Relaxed point defects in SnGe4Si11 (F-43m)

Each is one defect in a periodic cell, named by the atoms that it adds and removes. Nearby atoms may have rearranged, and its site needn't be the most stable one. Unless it was free, the lattice is the bulk crystal's, which may come from another functional.

One interstitial Sn atom (Ge16Si44Sn5, charge +3, atomic moments summing to 0.5 μB), relaxed in r2SCAN+rVV10:
65
Lattice="0 11.1028 0 -11.1028 0 0 0 0 11.1028" pbc="T T T"
Si -11.071 5.541 0.006
Si -5.537 11.095 0.006
Si -2.789 2.846 0.097
Si -8.291 8.323 0.069
Sn -0.814 0.992 0.948
Si -4.178 1.386 1.401
Si -9.682 6.918 1.384
Ge -4.107 6.96 1.446
Si -6.88 9.696 1.405
Ge -6.993 4.086 1.487
Si -1.311 4.189 1.46
Ge -9.456 1.587 1.567
Ge -1.545 9.516 1.587
Si -5.488 2.797 2.788
Si -2.769 5.524 2.772
Si -8.273 5.615 2.786
Si -10.975 8.322 2.781
Si -5.518 8.325 2.778
Si -8.29 11.028 2.778
Si -2.799 0.075 2.858
Si -11.015 2.889 2.933
Ge -1.471 7.066 4.037
Ge -7.026 1.514 4.06
Ge -4.107 9.661 4.145
Si -1.334 1.418 4.216
Ge -9.528 4.207 4.22
Si -4.128 4.173 4.184
Si -6.869 6.949 4.153
Si -9.682 9.718 4.186
Sn -5.625 0.021 5.534
Si -2.744 2.78 5.53
Sn -0.107 5.565 5.535
Si -8.275 8.313 5.487
Si -8.273 2.799 5.637
Si -5.523 5.543 5.557
Si -2.768 8.329 5.575
Si -11.071 11.096 5.561
Si -9.677 1.375 6.924
Ge -4.094 1.442 6.948
Ge -9.529 6.887 6.904
Si -4.13 6.918 6.927
Si -1.314 9.643 6.912
Si -6.83 4.122 6.981
Ge -1.443 4.055 7.047
Ge -6.995 9.615 7.019
Si -11.016 8.172 8.215
Si -8.272 0.076 8.309
Si -10.97 2.796 8.306
Si -8.273 5.462 8.303
Si -2.745 5.57 8.318
Si -5.488 8.314 8.304
Si -2.791 11.001 8.251
Si -5.489 2.744 8.357
Ge -1.568 1.625 9.474
Ge -9.466 9.548 9.525
Ge -7.025 7.043 9.589
Si -6.878 1.382 9.718
Si -9.677 4.177 9.73
Ge -4.094 4.155 9.66
Si -1.335 6.885 9.681
Si -4.177 9.699 9.715
Sn -0.816 10.153 10.115
Si -8.269 2.791 11.025
Si -2.798 8.241 11.024
Sn -5.621 5.567 11.077

One interstitial Sn atom (Ge16Si44Sn5, charge -1, atomic moments summing to 0.4 μB), loosely relaxed in r2SCAN+rVV10:
65
Lattice="0 11.1028 0 -11.1028 0 0 0 0 11.1028" pbc="T T T"
Si -2.725 2.772 0.006
Sn -5.761 5.295 0.042
Si -8.279 8.327 0.011
Sn -11.092 11.073 0.058
Si -1.351 4.18 1.345
Ge -4.127 6.925 1.279
Si -9.791 6.995 1.289
Si -4.079 1.339 1.352
Ge -9.521 1.482 1.354
Si -6.882 9.698 1.382
Ge -1.452 9.61 1.523
Ge -9.008 4.477 1.678
Sn -6.611 4.651 2.535
Si -11.05 2.791 2.707
Si -2.776 5.526 2.7
Si -5.485 8.296 2.71
Si -8.271 11.083 2.736
Si -2.726 0.042 2.776
Si -11.009 8.321 2.805
Si -5.235 2.578 2.961
Si -8.985 6.433 3.534
Ge -1.467 7.003 4.045
Ge -6.937 1.386 4.122
Si -1.289 1.386 4.144
Ge -4.063 9.65 4.074
Ge -9.676 4.106 4.218
Si -3.974 4.112 4.234
Si -6.767 6.956 4.229
Si -9.638 9.715 4.156
Si -11.019 0.002 5.523
Si -8.26 8.329 5.507
Si -2.636 2.73 5.558
Si -8.214 2.784 5.574
Si -5.412 5.525 5.562
Sn -0.134 5.554 5.646
Si -2.739 8.335 5.559
Sn -5.564 10.98 5.615
Si -9.645 1.383 6.921
Si -6.851 4.173 6.934
Si -1.321 9.715 6.911
Ge -4.048 1.407 6.951
Si -4.102 6.936 6.959
Ge -9.624 7.011 6.967
Ge -1.467 4.022 7.148
Ge -7.008 9.558 7.129
Si -10.996 2.733 8.339
Si -5.504 2.736 8.282
Si -8.304 5.527 8.276
Si -11.07 8.337 8.312
Si -2.723 11.061 8.301
Si -8.268 0.035 8.351
Si -2.782 5.598 8.377
Si -5.449 8.277 8.391
Ge -1.403 1.425 9.646
Si -6.872 1.365 9.68
Si -9.666 4.132 9.653
Ge -4.1 4.073 9.661
Ge -6.981 6.948 9.658
Si -1.374 6.961 9.675
Ge -9.626 9.665 9.66
Si -4.095 9.705 9.718
Si -8.146 2.882 10.981
Si -11.091 5.549 11
Si -2.722 8.33 11.069
Si -5.501 11.085 11.078

One interstitial Sn atom (Ge16Si44Sn5, charge -3, atomic moments summing to 0.3 μB), loosely relaxed in r2SCAN+rVV10:
65
Lattice="0 11.1028 0 -11.1028 0 0 0 0 11.1028" pbc="T T T"
Sn -5.578 5.524 0.026
Si -8.319 8.334 0.013
Sn -0.023 11.075 0.023
Si -4.334 1.218 1.232
Si -1.304 4.25 1.297
Ge -9.62 1.427 1.443
Si -9.698 6.965 1.405
Ge -4.123 7.036 1.444
Si -6.952 9.707 1.363
Ge -7.068 4.066 1.481
Ge -1.479 9.586 1.475
Si -2.751 0.009 2.77
Sn -2.796 2.694 2.821
Si -11.05 2.775 2.774
Si -5.553 2.767 2.768
Si -8.32 5.621 2.787
Si -2.777 5.599 2.776
Si -11.042 8.337 2.79
Si -5.596 8.368 2.751
Si -8.296 11.059 2.761
Ge -7.006 1.442 4.1
Ge -9.618 4.107 4.121
Ge -1.44 7.031 4.118
Ge -4.095 9.649 4.089
Si -6.956 6.984 4.152
Si -9.684 9.692 4.165
Si -1.204 1.214 4.332
Si -4.324 4.295 4.313
Si -2.748 2.767 5.538
Si -8.31 8.334 5.492
Si -8.29 2.786 5.59
Sn -0.024 5.527 5.577
Si -5.645 5.709 5.624
Si -2.756 8.358 5.586
Sn -5.569 11.079 5.565
Si -10.949 11.009 5.655
Si -6.947 4.184 6.942
Si -9.677 1.389 6.961
Ge -4.097 1.45 6.997
Ge -9.64 7.016 6.998
Si -4.164 6.979 6.954
Ge -7.031 9.609 7.035
Si -1.375 9.7 6.953
Ge -1.481 4.07 7.063
Si -8.308 0.056 8.311
Si -11.04 2.76 8.316
Si -5.594 2.791 8.281
Si -8.318 5.534 8.318
Si -2.788 5.621 8.319
Si -5.501 8.327 8.319
Si -0.022 8.332 8.319
Si -2.76 11.065 8.297
Ge -1.438 1.428 9.617
Ge -4.126 4.106 9.612
Ge -7.001 7.008 9.642
Ge -9.64 9.655 9.633
Si -6.962 1.396 9.664
Si -9.698 4.142 9.689
Si -1.408 6.961 9.693
Si -4.169 9.692 9.675
Si -5.659 11.026 10.939
Si -8.322 2.759 11.034
Si -2.779 2.769 11.047
Si -11.038 5.621 11.034
Si -2.791 8.333 11.035

One interstitial Ge atom (Ge17Si44Sn4, charge +2), loosely relaxed in r2SCAN+rVV10:
65
Lattice="0 11.1028 0 -11.1028 0 0 0 0 11.1028" pbc="T T T"
Si -5.519 0 0.043
Si -8.24 2.862 0.036
Sn -5.578 5.523 0.041
Si -11.098 5.581 0.044
Si -2.759 2.799 0.078
Si -8.295 8.339 0.075
Sn -0.203 10.905 0.232
Si -4.147 1.393 1.419
Si -1.381 4.189 1.423
Si -9.702 6.951 1.417
Si -6.913 9.724 1.424
Ge -9.641 1.457 1.507
Ge -4.124 6.981 1.5
Ge -6.978 4.121 1.604
Ge -1.631 9.461 1.689
Si -5.479 2.771 2.835
Si -0.036 2.801 2.803
Si -2.775 5.526 2.813
Si -8.328 5.619 2.836
Si -5.576 8.33 2.815
Si -8.301 11.066 2.809
Si -2.816 0.056 2.865
Si -11.039 8.278 2.867
Ge -6.994 1.458 4.121
Ge -9.646 4.107 4.12
Si -1.374 1.396 4.197
Si -4.155 4.172 4.207
Si -6.926 6.944 4.207
Ge -1.459 6.98 4.16
Ge -4.117 9.641 4.161
Si -9.705 9.725 4.199
Si -2.783 2.774 5.536
Si -8.328 8.313 5.535
Si -11.098 0.003 5.565
Si -8.295 2.807 5.582
Sn -0.003 5.523 5.616
Si -5.535 5.563 5.585
Si -2.77 8.328 5.617
Sn -5.578 11.097 5.613
Si -9.692 1.406 6.901
Ge -4.086 1.455 7.03
Ge -1.546 4.119 7.036
Si -6.918 4.179 6.964
Si -4.157 6.944 6.975
Ge -9.649 7.018 7.034
Ge -6.978 9.547 7.031
Si -1.381 9.723 6.953
Si -8.24 0.012 8.288
Si -5.537 2.808 8.34
Si -11.083 2.854 8.293
Si -8.297 5.558 8.334
Si -0.038 8.338 8.34
Si -2.768 11.066 8.337
Si -2.786 5.618 8.377
Si -5.481 8.311 8.38
Si -6.853 1.407 9.742
Ge -1.466 1.457 9.677
Ge -4.076 4.109 9.691
Si -9.693 4.246 9.741
Ge -6.995 7.015 9.684
Ge -9.642 9.635 9.681
Ge -9.768 1.316 9.834
Si -1.372 6.951 9.754
Si -4.146 9.726 9.754
Si -2.816 8.281 11.095

One interstitial Ge atom (Ge17Si44Sn4, charge -2), relaxed in r2SCAN+rVV10:
65
Lattice="0 11.1028 0 -11.1028 0 0 0 0 11.1028" pbc="T T T"
Si -2.731 2.797 0.011
Sn -5.609 5.476 0.049
Si -8.266 8.318 0.03
Ge -10.452 2.348 0.519
Si -4.111 1.395 1.379
Si -1.369 4.222 1.355
Si -9.68 6.953 1.391
Ge -4.13 6.988 1.435
Si -6.856 9.691 1.371
Ge -7.04 4.001 1.547
Ge -1.516 9.551 1.509
Ge -10.361 0.568 2.432
Si -2.763 5.577 2.738
Si -2.759 0.059 2.788
Si -5.434 2.769 2.792
Si -8.319 5.594 2.785
Si -10.977 8.342 2.803
Si -5.539 8.327 2.773
Si -8.178 10.967 2.829
Si -0.083 2.875 2.854
Ge -6.953 1.451 4.081
Ge -9.615 4.109 4.127
Ge -1.414 7.015 4.077
Ge -4.07 9.656 4.104
Si -1.39 1.4 4.197
Si -4.12 4.192 4.158
Si -6.913 6.929 4.163
Si -9.596 9.654 4.236
Si -11.027 0.018 5.53
Si -2.822 2.779 5.515
Si -5.497 5.567 5.529
Si -8.291 8.263 5.55
Si -8.281 2.771 5.568
Sn -0.043 5.507 5.582
Si -2.722 8.34 5.569
Sn -5.582 11.055 5.573
Si -9.676 1.396 6.942
Si -6.899 4.176 6.921
Si -4.112 6.944 6.934
Si -1.343 9.74 6.918
Ge -4.135 1.454 6.984
Ge -9.672 7.003 6.989
Ge -1.493 4.026 7.051
Ge -7.015 9.585 7.063
Si -2.789 11.08 8.249
Si -8.298 0.056 8.33
Si -10.991 2.801 8.336
Si -5.557 2.796 8.328
Si -8.29 5.579 8.263
Si -2.755 5.59 8.336
Si -5.451 8.323 8.339
Si 0 8.351 8.329
Ge -1.464 1.461 9.575
Si -9.618 4.255 9.647
Ge -6.955 6.995 9.638
Ge -9.575 9.643 9.649
Si -6.897 1.383 9.713
Ge -4.086 4.11 9.666
Si -1.379 6.957 9.712
Si -4.123 9.722 9.7
Si -8.257 2.836 10.975
Si -2.814 8.288 11.03
Sn -0.1 10.969 11.05
Si -5.489 0.016 11.086
Si -11.048 5.606 11.067

One interstitial Ge atom (Ge17Si44Sn4, charge -4), loosely relaxed in r2SCAN+rVV10:
65
Lattice="0 11.1028 0 -11.1028 0 0 0 0 11.1028" pbc="T T T"
Sn -5.553 5.524 0.004
Si -0.022 5.506 0.014
Si -8.319 8.317 0.009
Sn -0.011 11.086 0.008
Si -4.293 1.23 1.232
Si -6.935 9.693 1.334
Ge -9.603 1.433 1.433
Si -1.441 4.083 1.438
Si -9.714 6.917 1.373
Ge -4.098 7.021 1.437
Ge -7 4.049 1.477
Ge -1.481 9.632 1.477
Si -5.572 8.361 2.737
Si -8.266 11.06 2.733
Si -2.767 0.084 2.77
Si -11.084 2.721 2.802
Si -5.435 2.767 2.766
Si -2.804 5.546 2.803
Si -8.292 5.597 2.765
Si -11.035 8.34 2.765
Ge -2.905 2.627 2.928
Ge -6.964 1.463 4.061
Ge -9.614 4.093 4.094
Ge -1.438 7.021 4.095
Si -9.651 9.691 4.149
Ge -4.075 9.665 4.07
Si -6.939 6.976 4.153
Si -1.231 1.215 4.304
Si -4.313 4.301 4.31
Si -2.763 2.766 5.436
Si -8.297 8.333 5.488
Si -8.27 2.789 5.563
Sn -0.007 5.524 5.551
Si -5.626 5.696 5.621
Si -2.742 8.361 5.567
Si -10.936 11.005 5.613
Sn -5.552 11.087 5.551
Si -9.651 1.371 6.929
Si -6.94 4.186 6.932
Si -4.156 6.978 6.933
Si -1.341 9.692 6.931
Ge -4.064 1.464 6.962
Ge -1.479 4.05 6.999
Ge -9.631 7.005 6.984
Ge -7.014 9.62 7.008
Si -8.299 0.037 8.297
Si -11.027 2.761 8.281
Si -5.57 2.791 8.265
Si -8.314 5.519 8.311
Si -2.77 5.597 8.286
Si -5.489 8.339 8.293
Si -0.015 8.316 8.315
Si -2.736 11.061 8.263
Ge -1.432 1.433 9.596
Ge -4.097 4.091 9.605
Ge -6.984 7.007 9.625
Ge -9.637 9.651 9.631
Si -6.932 1.372 9.651
Si -9.707 4.149 9.706
Si -1.384 6.92 9.709
Si -4.152 9.697 9.652
Si -5.609 11.016 10.945
Si -8.285 2.76 11.028
Si -2.77 8.342 11.034
Si -2.8 2.722 11.071

One interstitial Ge atom (Ge17Si44Sn4, charge -1, atomic moments summing to 0.3 μB), relaxed in r2SCAN+rVV10:
65
Lattice="0 11.1028 0 -11.1028 0 0 0 0 11.1028" pbc="T T T"
Si -2.736 2.794 0.02
Sn -5.581 5.497 0.022
Si -8.268 8.31 0.035
Ge -10.461 2.353 0.544
Si -4.126 1.395 1.379
Si -1.377 4.226 1.365
Si -9.69 6.952 1.393
Ge -4.12 6.993 1.443
Si -6.868 9.688 1.381
Ge -7.021 4.034 1.506
Ge -1.501 9.578 1.496
Ge -10.396 0.548 2.399
Si -2.755 0.056 2.783
Si -5.463 2.776 2.782
Si -8.31 5.588 2.775
Si -2.771 5.573 2.754
Si -11.001 8.345 2.802
Si -5.542 8.324 2.778
Si -8.197 10.958 2.842
Si -0.097 2.886 2.869
Ge -6.966 1.453 4.078
Ge -9.603 4.106 4.122
Ge -1.425 7.017 4.081
Ge -4.065 9.653 4.1
Si -1.375 1.383 4.204
Si -4.13 4.183 4.163
Si -6.907 6.922 4.167
Si -9.613 9.651 4.248
Si -2.8 2.78 5.527
Si -5.506 5.555 5.539
Si -11.04 0 5.559
Si -8.284 2.766 5.577
Sn -0.02 5.525 5.561
Si -8.28 8.268 5.557
Si -2.73 8.335 5.577
Sn -5.56 11.078 5.555
Si -9.685 1.394 6.946
Si -6.902 4.171 6.927
Si -4.122 6.939 6.936
Si -1.349 9.725 6.932
Ge -4.115 1.452 6.994
Ge -1.471 4.058 7.027
Ge -9.659 7.002 6.988
Ge -6.992 9.61 7.036
Si -8.286 0.048 8.321
Si -11.005 2.815 8.324
Si -5.559 2.784 8.327
Si -8.288 5.575 8.269
Si -2.749 5.586 8.334
Si -11.099 8.337 8.33
Si -5.463 8.333 8.331
Si -2.781 11.071 8.269
Ge -1.462 1.478 9.574
Ge -6.955 7.002 9.633
Ge -9.559 9.628 9.634
Si -6.894 1.375 9.717
Ge -4.082 4.099 9.654
Si -9.622 4.258 9.651
Si -1.374 6.952 9.716
Si -4.13 9.721 9.71
Si -8.259 2.831 10.981
Si -2.8 8.293 11.042
Sn -0.086 10.973 11.009
Si -5.503 0.005 11.099
Si -11.057 5.597 11.078

One interstitial Ge atom (Ge17Si44Sn4, charge -3, atomic moments summing to 0.3 μB), loosely relaxed in r2SCAN+rVV10:
65
Lattice="0 11.1028 0 -11.1028 0 0 0 0 11.1028" pbc="T T T"
Sn -5.552 5.522 0.009
Si -8.32 8.316 0.003
Sn -0.009 11.086 0.014
Si -4.263 1.266 1.266
Si -6.928 9.7 1.332
Ge -9.601 1.437 1.435
Si -1.433 4.093 1.421
Si -9.714 6.917 1.362
Ge -4.095 7.022 1.438
Ge -7.007 4.048 1.475
Ge -1.481 9.622 1.475
Si -5.57 8.36 2.741
Si -8.265 11.062 2.738
Si -2.767 0.067 2.791
Si -11.077 2.732 2.795
Si -5.458 2.767 2.788
Si -8.303 5.597 2.758
Si -2.794 5.551 2.796
Si -11.034 8.327 2.76
Ge -2.9 2.647 2.972
Ge -6.972 1.454 4.079
Ge -9.616 4.101 4.09
Si -6.945 6.976 4.14
Ge -1.433 7.016 4.094
Si -9.649 9.686 4.137
Ge -4.085 9.66 4.085
Si -1.225 1.243 4.297
Si -4.29 4.315 4.304
Si -2.758 2.773 5.454
Si -8.298 8.333 5.481
Si -8.29 2.784 5.56
Sn -0.005 5.526 5.555
Si -5.64 5.675 5.596
Si -2.751 8.343 5.562
Si -10.953 10.991 5.588
Sn -5.551 11.089 5.566
Si -9.667 1.364 6.925
Si -6.946 4.179 6.93
Si -4.164 6.962 6.929
Si -1.347 9.685 6.924
Ge -4.06 1.469 6.972
Ge -1.474 4.056 7.006
Ge -9.625 7.008 6.983
Ge -7.014 9.619 7.016
Si -8.305 0.033 8.304
Si -11.032 2.756 8.282
Si -5.569 2.795 8.27
Si -8.316 5.518 8.312
Si -2.772 5.598 8.285
Si -5.493 8.33 8.302
Si -0.011 8.316 8.313
Si -2.732 11.059 8.264
Si -6.93 1.377 9.648
Ge -1.429 1.43 9.597
Ge -4.096 4.1 9.602
Ge -6.984 7 9.63
Ge -9.639 9.653 9.633
Si -4.144 9.696 9.645
Si -9.707 4.144 9.695
Si -1.38 6.92 9.697
Si -5.591 11.029 10.95
Si -8.293 2.762 11.022
Si -2.764 8.33 11.026
Si -2.796 2.729 11.061
Si -0.016 5.506 11.1

One interstitial Si atom (Ge16Si45Sn4, charge +2), relaxed in r2SCAN+rVV10:
65
Lattice="0 11.1028 0 -11.1028 0 0 0 0 11.1028" pbc="T T T"
Si -5.516 0 0.046
Sn -5.585 5.518 0.039
Si -11.099 5.582 0.046
Si -8.264 2.835 0.071
Si -2.759 2.805 0.079
Si -8.301 8.346 0.08
Sn -0.184 10.923 0.252
Si -4.146 1.396 1.421
Si -1.37 4.182 1.427
Si -9.703 6.952 1.421
Si -6.917 9.73 1.427
Si -9.651 1.451 1.489
Ge -4.126 6.972 1.5
Ge -6.979 4.116 1.612
Ge -1.633 9.463 1.677
Si -5.476 2.771 2.842
Si -0.004 2.775 2.781
Si -2.768 5.524 2.817
Si -8.326 5.621 2.839
Si -5.576 8.331 2.815
Si -8.327 11.095 2.778
Si -2.814 0.055 2.864
Si -11.042 8.285 2.865
Ge -7.001 1.456 4.115
Ge -9.642 4.101 4.116
Si -1.366 1.396 4.19
Si -4.151 4.174 4.211
Si -6.925 6.946 4.208
Ge -1.46 6.986 4.161
Ge -4.117 9.642 4.161
Si -9.703 9.735 4.192
Si -2.78 2.77 5.533
Si -8.329 8.317 5.531
Si -11.097 0.003 5.567
Si -8.289 2.811 5.585
Sn -0.009 5.515 5.606
Si -5.535 5.565 5.587
Si -2.771 8.332 5.62
Sn -5.586 11.095 5.606
Si -9.689 1.409 6.902
Ge -4.091 1.45 7.024
Ge -1.548 4.116 7.036
Si -6.919 4.184 6.97
Si -4.153 6.943 6.976
Ge -9.651 7.009 7.023
Ge -6.976 9.545 7.031
Si -1.378 9.723 6.956
Si -8.235 0.01 8.29
Si -5.542 2.803 8.34
Si -11.084 2.857 8.297
Si -8.297 5.562 8.343
Si -0.035 8.332 8.337
Si -2.767 11.066 8.338
Si -2.786 5.616 8.379
Si -5.478 8.311 8.38
Ge -1.466 1.459 9.683
Ge -4.081 4.106 9.688
Ge -6.996 7.026 9.69
Ge -9.647 9.637 9.682
Ge -9.767 1.318 9.818
Si -6.856 1.406 9.753
Si -9.691 4.242 9.753
Si -1.372 6.951 9.754
Si -4.146 9.727 9.755
Si -2.822 8.276 11.092

One interstitial Si atom (Ge16Si45Sn4, charge -2), loosely relaxed in r2SCAN+rVV10:
65
Lattice="0 11.1028 0 -11.1028 0 0 0 0 11.1028" pbc="T T T"
Si -5.556 0 0.032
Si -2.796 2.756 0.05
Sn -5.573 5.532 0.023
Sn -0.021 11.084 0.029
Si -8.322 8.331 0.052
Si -1.351 4.139 1.32
Si -9.79 6.926 1.32
Si -4.222 1.397 1.443
Si -6.918 9.674 1.439
Ge -9.635 1.45 1.452
Ge -7.035 4.104 1.524
Ge -4.096 6.965 1.494
Ge -1.485 9.631 1.497
Si -2.691 5.49 2.733
Si -8.45 5.605 2.716
Si -2.809 0.028 2.794
Si -0.035 2.767 2.754
Si -11.065 8.318 2.777
Si -8.313 11.064 2.772
Si -5.538 2.854 2.9
Si -5.559 8.233 2.894
Ge -7.045 1.458 4.126
Ge -9.67 4.08 4.099
Si -7.207 6.998 4.115
Ge -1.461 7.015 4.109
Si -1.37 1.353 4.164
Si -3.942 4.113 4.171
Ge -4.081 9.628 4.157
Si -9.731 9.738 4.171
Si -6.455 4.935 4.846
Si -4.51 6.235 4.939
Si -2.676 2.731 5.543
Si 0 11.098 5.536
Sn -5.566 0 5.563
Si -8.407 2.725 5.626
Sn -0.012 5.546 5.56
Si -8.398 8.393 5.554
Si -2.702 8.377 5.652
Si -9.757 1.343 6.949
Ge -4.081 1.457 7.002
Si -7.036 4.112 6.955
Ge -9.663 7.011 7.021
Ge -7.014 9.642 7.042
Si -1.344 9.758 6.971
Ge -1.438 4.086 7.054
Si -4.039 7.018 7.057
Si -8.329 0.037 8.345
Si -5.563 2.796 8.304
Si -8.321 5.537 8.328
Si -2.771 11.076 8.34
Si -11.056 2.764 8.357
Si -2.749 5.585 8.368
Si -5.502 8.343 8.361
Si -0.027 8.338 8.35
Si -6.921 1.393 9.72
Ge -1.467 1.454 9.669
Ge -4.096 4.093 9.66
Si -9.689 4.166 9.714
Si -1.396 6.938 9.731
Ge -7.007 7.013 9.659
Ge -9.64 9.647 9.669
Si -4.172 9.73 9.752
Si -0.004 5.547 11.041
Si -8.298 2.787 11.079
Si -2.795 8.313 11.101

One interstitial Si atom (Ge16Si45Sn4, charge -4), loosely relaxed in r2SCAN+rVV10:
65
Lattice="0 11.1028 0 -11.1028 0 0 0 0 11.1028" pbc="T T T"
Si -8.33 8.308 0.012
Si -0.07 5.456 0.067
Si -4.296 1.226 1.201
Si -6.941 9.689 1.332
Ge -9.598 1.443 1.429
Si -9.729 6.9 1.366
Ge -4.085 7.03 1.432
Ge -6.963 4.046 1.478
Si -1.55 3.98 1.546
Ge -1.481 9.662 1.477
Si -5.562 8.366 2.734
Si -8.265 11.068 2.732
Si -2.769 0.137 2.77
Si -11.076 2.7 2.827
Si -5.386 2.756 2.771
Si -8.275 5.598 2.752
Si -2.831 5.552 2.832
Si -11.031 8.354 2.754
Si -2.999 2.528 3.01
Ge -6.95 1.472 4.049
Ge -9.6 4.1 4.081
Ge -1.431 7.033 4.082
Ge -4.057 9.684 4.052
Si -6.932 6.983 4.153
Si -9.647 9.698 4.152
Si -1.204 1.22 4.305
Si -4.309 4.32 4.312
Si -2.768 2.758 5.392
Sn -11.1 5.534 5.534
Si -8.293 8.338 5.494
Sn -5.542 11.093 5.538
Si -8.265 2.793 5.555
Si -5.628 5.697 5.623
Si -2.738 8.367 5.557
Si -10.935 11.003 5.62
Si -9.646 1.372 6.924
Ge -4.055 1.473 6.947
Si -6.944 4.19 6.938
Si -4.156 6.984 6.926
Si -1.338 9.688 6.937
Ge -1.477 4.05 6.963
Ge -9.63 7.005 6.984
Ge -7.002 9.635 6.999
Si -8.295 0.038 8.293
Si -11.03 2.771 8.269
Si -5.56 2.795 8.261
Si -8.327 5.514 8.324
Si -2.757 5.599 8.271
Si -5.494 8.341 8.289
Si -0.017 8.306 8.325
Si -2.736 11.068 8.261
Si -6.928 1.375 9.646
Ge -1.429 1.444 9.59
Ge -4.085 4.101 9.595
Ge -6.986 7.007 9.625
Ge -9.634 9.653 9.628
Si -4.154 9.701 9.647
Si -9.727 4.155 9.725
Si -1.372 6.901 9.726
Si -5.619 11.011 10.939
Si -8.275 2.771 11.031
Si -2.759 8.353 11.031
Si -2.826 2.7 11.065
Sn -5.539 5.534 11.099
Sn -0.002 11.098 11.101

One interstitial Si atom (Ge16Si45Sn4, charge -1, atomic moments summing to 0.3 μB), loosely relaxed in r2SCAN+rVV10:
65
Lattice="0 11.1028 0 -11.1028 0 0 0 0 11.1028" pbc="T T T"
Sn -5.57 5.535 0.025
Si -5.557 11.097 0.002
Sn -0.016 11.085 0.025
Si -2.785 2.767 0.052
Si -8.325 8.323 0.055
Si -4.2 1.363 1.393
Si -1.38 4.152 1.373
Si -9.762 6.916 1.361
Si -6.932 9.701 1.402
Ge -9.645 1.449 1.458
Ge -7.033 4.082 1.493
Ge -4.094 6.999 1.46
Ge -1.472 9.637 1.5
Si -2.795 0.041 2.787
Si -5.541 2.768 2.809
Si -0.036 2.772 2.764
Si -2.752 5.538 2.776
Si -8.389 5.577 2.759
Si -11.063 8.315 2.782
Si -5.546 8.301 2.828
Si -8.322 11.058 2.767
Ge -7.042 1.441 4.118
Ge -9.664 4.07 4.112
Si -4.102 4.135 4.132
Si -7.025 6.955 4.118
Ge -1.455 7.027 4.129
Ge -4.07 9.647 4.144
Si -1.392 1.388 4.175
Si -9.712 9.712 4.176
Si -6.41 4.753 4.838
Si -4.6 6.419 4.897
Si -2.757 2.783 5.548
Si -8.33 8.338 5.549
Si -0.001 11.1 5.547
Si -8.405 2.704 5.633
Sn -0.007 5.542 5.562
Sn -5.565 11.096 5.563
Si -2.699 8.397 5.659
Si -9.761 1.342 6.963
Ge -4.094 1.452 7.009
Si -7.03 4.076 6.992
Ge -1.46 4.099 7.046
Ge -9.651 7.005 7.015
Ge -7.007 9.639 7.044
Si -1.337 9.761 6.982
Si -4.052 7.043 7.062
Si -8.331 0.027 8.348
Si -11.074 2.772 8.35
Si -5.563 2.776 8.337
Si -8.324 5.536 8.338
Si -2.768 11.087 8.344
Si -2.756 5.594 8.373
Si -0.012 8.334 8.35
Si -5.505 8.35 8.373
Si -6.936 1.388 9.724
Ge -1.461 1.459 9.672
Ge -4.095 4.096 9.667
Si -9.71 4.166 9.72
Si -1.38 6.938 9.736
Ge -7.005 7.011 9.664
Ge -9.637 9.641 9.676
Si -4.163 9.73 9.743
Si -8.321 2.779 11.075
Si -0.009 5.544 11.083
Si -2.772 8.33 11.087

One interstitial Si atom (Ge16Si45Sn4, charge -3, atomic moments summing to 0.3 μB), loosely relaxed in r2SCAN+rVV10:
65
Lattice="0 11.1028 0 -11.1028 0 0 0 0 11.1028" pbc="T T T"
Sn -5.537 5.53 0.002
Si -0.065 5.459 0.049
Si -8.331 8.307 0.006
Sn -0.004 11.098 0.006
Si -4.269 1.26 1.239
Si -6.934 9.696 1.331
Ge -9.595 1.448 1.429
Si -9.729 6.901 1.356
Ge -4.081 7.036 1.429
Ge -6.974 4.047 1.476
Si -1.532 3.996 1.526
Ge -1.483 9.655 1.478
Si -8.287 5.598 2.748
Si -11.032 8.342 2.747
Si -5.56 8.365 2.739
Si -8.263 11.073 2.736
Si -2.775 0.118 2.797
Si -11.068 2.714 2.817
Si -5.408 2.757 2.794
Si -2.812 5.565 2.816
Si -2.997 2.538 3.048
Ge -6.954 1.462 4.07
Ge -9.602 4.107 4.081
Si -6.936 6.981 4.14
Ge -1.424 7.032 4.083
Si -9.645 9.694 4.138
Ge -4.072 9.677 4.074
Si -1.198 1.256 4.293
Si -4.272 4.336 4.294
Si -2.762 2.766 5.411
Sn -11.098 5.535 5.541
Si -8.294 8.337 5.484
Si -8.285 2.785 5.553
Si -5.637 5.671 5.594
Si -2.748 8.347 5.556
Si -10.955 10.992 5.59
Sn -5.544 11.092 5.561
Si -9.666 1.365 6.919
Si -6.949 4.181 6.932
Si -4.164 6.963 6.922
Si -1.345 9.682 6.93
Ge -4.049 1.478 6.957
Ge -1.472 4.056 6.974
Ge -9.624 7.009 6.983
Ge -7.007 9.627 7.012
Si -8.304 0.032 8.3
Si -11.034 2.766 8.271
Si -5.561 2.796 8.264
Si -8.325 5.514 8.321
Si -2.762 5.596 8.273
Si -5.497 8.329 8.299
Si -0.014 8.307 8.323
Si -2.73 11.067 8.261
Si -6.927 1.378 9.641
Ge -1.426 1.441 9.592
Ge -4.086 4.103 9.594
Ge -6.986 6.999 9.631
Ge -9.64 9.654 9.632
Si -4.146 9.701 9.638
Si -9.726 4.154 9.713
Si -1.371 6.901 9.714
Si -5.602 11.023 10.941
Si -8.283 2.775 11.023
Si -2.752 8.345 11.023
Si -2.819 2.708 11.06
